Relaxed structures: Pm-3m BaZrO3(100) on Fd-3m Co3O4(100)

2 cells of BaZrO3(100) on 1 of Co3O4(100), with [01-1] along [011]; the film is strained by −4.4% and −4.4% in the plane and +2.6% along its normal. The learned potential PET-MAD placed the film on the substrate, for up to three pairs of terminations. DFT then relaxed up to 6 Å on each side of the interface, with the rest of the substrate held and the rest of the film rigid, and the same atoms of each slab alone.

The interface (10 Ba, 33 Co, 74 O and 10 Zr atoms), relaxed in r2SCAN+rVV10:
127
Lattice="5.6737 0 0 0 5.6737 0 0 0 57.6" pbc="T T F"
O 4.109 0 6.943
Co 2.837 1.418 7.046
O 1.564 2.837 7.15
Co 0 0 8.049
O 2.837 1.564 8.949
O 2.837 4.109 8.949
Co 1.418 2.837 9.052
Co 4.255 2.837 9.052
O 0 1.564 9.156
O 0 4.109 9.156
Co 2.837 0 10.055
O 1.272 2.837 10.955
O 4.401 2.837 10.955
Co 0 1.418 11.058
Co 0 4.255 11.058
O 1.272 0 11.162
O 4.401 0 11.162
Co 2.837 2.837 12.061
O 0 1.272 12.961
O 0 4.401 12.961
Co 1.418 0 13.064
Co 4.255 0 13.064
O 2.837 1.272 13.168
O 2.837 4.401 13.168
Co 0 2.837 14.067
O 1.564 0 14.967
O 4.109 0 14.967
Co 2.837 1.418 15.07
Co 2.837 4.255 15.07
O 1.564 2.837 15.174
O 4.109 2.837 15.174
Co 0 0 16.073
O 2.837 1.564 16.973
O 2.837 4.109 16.973
Co 1.418 2.837 17.076
Co 4.255 2.837 17.076
O 0 1.564 17.18
O 0 4.109 17.18
Co 2.837 0 18.079
O 1.272 2.837 18.979
O 4.401 2.837 18.979
Co 0 1.418 19.082
Co 0 4.255 19.082
O 1.272 0 19.186
O 4.401 0 19.186
Co 2.837 2.837 20.085
O 0 1.272 20.985
O 0 4.401 20.985
Co 1.418 0 21.088
Co 4.255 0 21.088
O 2.837 1.272 21.192
O 2.837 4.401 21.192
Co 0 2.837 22.091
O 1.564 0 22.991
O 4.109 0 22.991
Co 2.837 1.418 23.094
Co 2.837 4.255 23.094
O 1.564 2.837 23.197
O 4.109 2.837 23.197
Co 5.671 5.65 24.096
O 2.84 1.553 24.996
O 2.836 4.102 24.997
Co 1.421 2.83 25.098
Co 4.258 2.83 25.089
O 0.008 1.569 25.161
O 0.001 4.094 25.211
Co 2.882 5.656 26.148
O 1.268 2.816 26.995
O 4.412 2.806 26.993
Co 5.66 1.359 27.052
Co 5.657 4.229 27.143
O 4.464 5.668 27.143
O 1.269 5.641 27.218
Co 2.853 2.516 27.995
O 0.152 4.247 29.003
Co 1.421 5.5 29.091
O 2.525 1.223 29.191
O 1.547 5.309 30.878
O 3.933 2.902 31.07
Zr 5.524 4.053 31.203
Zr 2.789 1.314 31.319
O 4.339 0.009 31.508
O 1.15 2.529 31.539
O 2.714 1.231 33.437
Ba 2.737 4.104 33.372
O 5.595 4.133 33.399
Ba 5.572 1.268 33.455
O 1.049 0.113 35.603
Zr 2.73 1.262 35.598
O 4.399 2.437 35.56
O 1.577 2.949 35.578
Zr 5.573 4.106 35.565
O 3.885 5.258 35.588
O 2.731 1.265 37.741
Ba 5.567 1.265 37.741
Ba 2.731 4.102 37.741
O 5.567 4.102 37.741
Zr 2.731 1.265 39.893
O 1.312 2.683 39.893
O 4.149 2.683 39.893
Zr 5.567 4.102 39.893
O 1.312 5.52 39.893
O 4.149 5.52 39.893
O 2.731 1.265 42.045
Ba 5.567 1.265 42.045
Ba 2.731 4.102 42.045
O 5.567 4.102 42.045
Zr 2.731 1.265 44.197
O 1.312 2.683 44.197
O 4.149 2.683 44.197
Zr 5.567 4.102 44.197
O 1.312 5.52 44.197
O 4.149 5.52 44.197
O 2.731 1.264 46.338
Ba 5.568 1.266 46.324
Ba 2.731 4.103 46.324
O 5.568 4.101 46.338
Zr 2.73 1.264 48.527
O 1.299 2.672 48.509
O 4.144 2.682 48.509
Zr 5.566 4.101 48.527
O 1.307 5.519 48.509
O 4.136 5.509 48.509
Ba 5.571 1.268 50.55
Ba 2.734 4.105 50.55
O 2.727 1.259 50.624
O 5.564 4.096 50.624

The strained slab of Pm-3m BaZrO3(100) alone (10 Ba, 30 O and 10 Zr atoms), relaxed in r2SCAN+rVV10:
50
Lattice="5.6737 0 0 0 5.6737 0 0 0 33.6" pbc="T T F"
O 1.305 0.051 6.946
O 4.254 2.776 6.945
Zr 2.78 1.413 7.276
Zr 5.616 4.25 7.276
O 1.412 2.883 7.474
O 4.147 5.618 7.474
Ba 5.617 1.413 9.281
Ba 2.78 4.25 9.319
O 2.78 1.414 9.352
O 5.616 4.25 9.352
O 4.462 0.259 11.523
Zr 2.78 1.414 11.522
O 1.097 2.568 11.523
O 3.936 3.094 11.503
Zr 5.616 4.25 11.522
O 1.623 5.407 11.503
O 2.779 1.414 13.669
Ba 5.616 1.414 13.669
Ba 2.779 4.251 13.669
O 5.616 4.251 13.669
Zr 2.779 1.414 15.821
O 1.361 2.832 15.821
O 4.198 2.832 15.821
Zr 5.616 4.251 15.821
O 1.361 5.669 15.821
O 4.198 5.669 15.821
O 2.779 1.414 17.973
Ba 5.616 1.414 17.973
Ba 2.779 4.251 17.973
O 5.616 4.251 17.973
Zr 2.779 1.414 20.125
O 1.361 2.832 20.125
O 4.198 2.832 20.125
Zr 5.616 4.251 20.125
O 1.361 5.669 20.125
O 4.198 5.669 20.125
O 2.78 1.413 22.265
Ba 5.617 1.415 22.252
Ba 2.78 4.252 22.252
O 5.617 4.25 22.265
O 1.348 2.821 24.437
O 4.192 2.831 24.437
O 1.355 5.668 24.437
O 4.185 5.658 24.437
Zr 2.778 1.413 24.455
Zr 5.615 4.25 24.455
Ba 5.62 1.417 26.478
Ba 2.783 4.254 26.478
O 2.776 1.408 26.552
O 5.612 4.245 26.552

The interface (10 Ba, 33 Co, 74 O and 10 Zr atoms), relaxed in r2SCAN+rVV10:
127
Lattice="5.6737 0 0 0 5.6737 0 0 0 57.6" pbc="T T F"
O 4.109 0 7.084
Co 2.837 1.418 7.188
O 1.564 2.837 7.291
Co 0 0 8.191
O 2.837 1.564 9.09
O 2.837 4.109 9.09
Co 1.418 2.837 9.194
Co 4.255 2.837 9.194
O 0 1.564 9.297
O 0 4.109 9.297
Co 2.837 0 10.196
O 1.272 2.837 11.096
O 4.401 2.837 11.096
Co 0 1.418 11.199
Co 0 4.255 11.199
O 1.272 0 11.303
O 4.401 0 11.303
Co 2.837 2.837 12.202
O 0 1.272 13.102
O 0 4.401 13.102
Co 1.418 0 13.205
Co 4.255 0 13.205
O 2.837 1.272 13.309
O 2.837 4.401 13.309
Co 0 2.837 14.208
O 1.564 0 15.108
O 4.109 0 15.108
Co 2.837 1.418 15.211
Co 2.837 4.255 15.211
O 1.564 2.837 15.315
O 4.109 2.837 15.315
Co 0 0 16.214
O 2.837 1.564 17.114
O 2.837 4.109 17.114
Co 1.418 2.837 17.217
Co 4.255 2.837 17.217
O 0 1.564 17.321
O 0 4.109 17.321
Co 2.837 0 18.22
O 1.272 2.837 19.12
O 4.401 2.837 19.12
Co 0 1.418 19.223
Co 0 4.255 19.223
O 1.272 0 19.327
O 4.401 0 19.327
Co 2.837 2.837 20.226
O 0 1.272 21.126
O 0 4.401 21.126
Co 1.418 0 21.229
Co 4.255 0 21.229
O 2.837 1.272 21.333
O 2.837 4.401 21.333
Co 0 2.837 22.232
O 1.564 0 23.132
O 4.109 0 23.132
Co 2.837 1.418 23.235
Co 2.837 4.255 23.235
O 1.564 2.837 23.339
O 4.109 2.837 23.339
Co 5.671 5.653 24.231
O 2.842 1.556 25.14
O 2.841 4.106 25.14
Co 1.426 2.836 25.236
Co 4.265 2.834 25.227
O 0.014 1.574 25.301
O 0.007 4.102 25.341
Co 2.875 5.654 26.304
O 1.289 2.828 27.137
O 4.425 2.815 27.13
Co 0.008 1.37 27.189
O 4.467 0.008 27.294
Co 5.668 4.25 27.283
O 1.271 5.66 27.393
Co 2.882 2.405 28.087
O 0.108 4.296 29.119
Co 1.25 5.615 29.308
O 2.411 1.27 29.371
O 1.194 5.532 31.119
Ba 4.053 5.575 31.102
Ba 1.13 2.763 31.225
O 4.023 2.833 31.3
O 5.178 1.055 33.27
Zr 4.019 2.772 33.3
O 2.906 4.512 33.34
O 2.303 1.643 33.385
O 0.074 3.91 33.423
Zr 1.199 5.603 33.427
O 4.037 2.762 35.545
O 1.198 5.622 35.511
Ba 4.045 5.61 35.542
Ba 1.203 2.774 35.575
O 2.628 1.356 37.692
O 5.465 1.356 37.692
Zr 4.046 2.775 37.692
O 2.628 4.193 37.692
O 5.465 4.193 37.692
Zr 1.21 5.612 37.692
Ba 1.21 2.775 39.844
O 4.046 2.775 39.844
O 1.21 5.612 39.844
Ba 4.046 5.612 39.844
O 2.628 1.356 41.996
O 5.465 1.356 41.996
Zr 4.046 2.775 41.996
O 2.628 4.193 41.996
O 5.465 4.193 41.996
Zr 1.21 5.612 41.996
Ba 1.21 2.775 44.148
O 4.046 2.775 44.148
O 1.21 5.612 44.148
Ba 4.046 5.612 44.148
O 2.634 1.352 46.292
O 5.471 1.36 46.287
Zr 4.046 2.774 46.283
O 2.634 4.197 46.287
O 5.471 4.189 46.292
Zr 1.21 5.611 46.283
O 4.048 2.773 48.445
O 1.212 5.61 48.445
Ba 1.21 2.776 48.494
Ba 4.047 5.612 48.494
O 2.634 1.351 50.543
Zr 4.047 2.773 50.489
O 5.471 4.188 50.543
Zr 1.21 5.61 50.489
O 5.468 1.355 50.552
O 2.631 4.191 50.552

The strained slab of Pm-3m BaZrO3(100) alone (10 Ba, 30 O and 10 Zr atoms), relaxed in r2SCAN+rVV10:
50
Lattice="5.6737 0 0 0 5.6737 0 0 0 33.6" pbc="T T F"
Ba 1.355 2.834 7.153
O 4.195 2.833 7.158
O 1.356 5.665 7.158
Ba 4.192 5.669 7.153
Zr 4.193 2.832 9.245
Zr 1.356 5.668 9.245
O 5.286 1.087 9.257
O 2.45 1.738 9.256
O 0.264 3.924 9.26
O 3.1 4.575 9.259
O 4.193 2.831 11.431
O 1.357 5.669 11.431
Ba 1.357 2.832 11.483
Ba 4.194 5.668 11.483
O 2.775 1.413 13.598
O 5.612 1.413 13.598
Zr 4.194 2.832 13.598
O 2.775 4.25 13.598
O 5.612 4.25 13.598
Zr 1.357 5.668 13.598
Ba 1.357 2.832 15.75
O 4.194 2.832 15.75
O 1.357 5.668 15.75
Ba 4.194 5.668 15.75
O 2.775 1.413 17.902
O 5.612 1.413 17.902
Zr 4.194 2.832 17.902
O 2.775 4.25 17.902
O 5.612 4.25 17.902
Zr 1.357 5.668 17.902
Ba 1.357 2.832 20.054
O 4.194 2.832 20.054
O 1.357 5.668 20.054
Ba 4.194 5.668 20.054
O 2.782 1.409 22.198
O 5.619 1.417 22.192
Zr 4.194 2.831 22.189
O 5.619 4.245 22.198
O 2.782 4.254 22.192
Zr 1.357 5.668 22.189
Ba 1.357 2.832 24.399
O 4.196 2.83 24.351
O 1.359 5.667 24.351
Ba 4.194 5.669 24.399
O 2.782 1.407 26.448
Zr 4.194 2.83 26.395
O 5.618 4.244 26.448
Zr 1.358 5.667 26.395
O 5.615 1.411 26.458
O 2.779 4.248 26.458
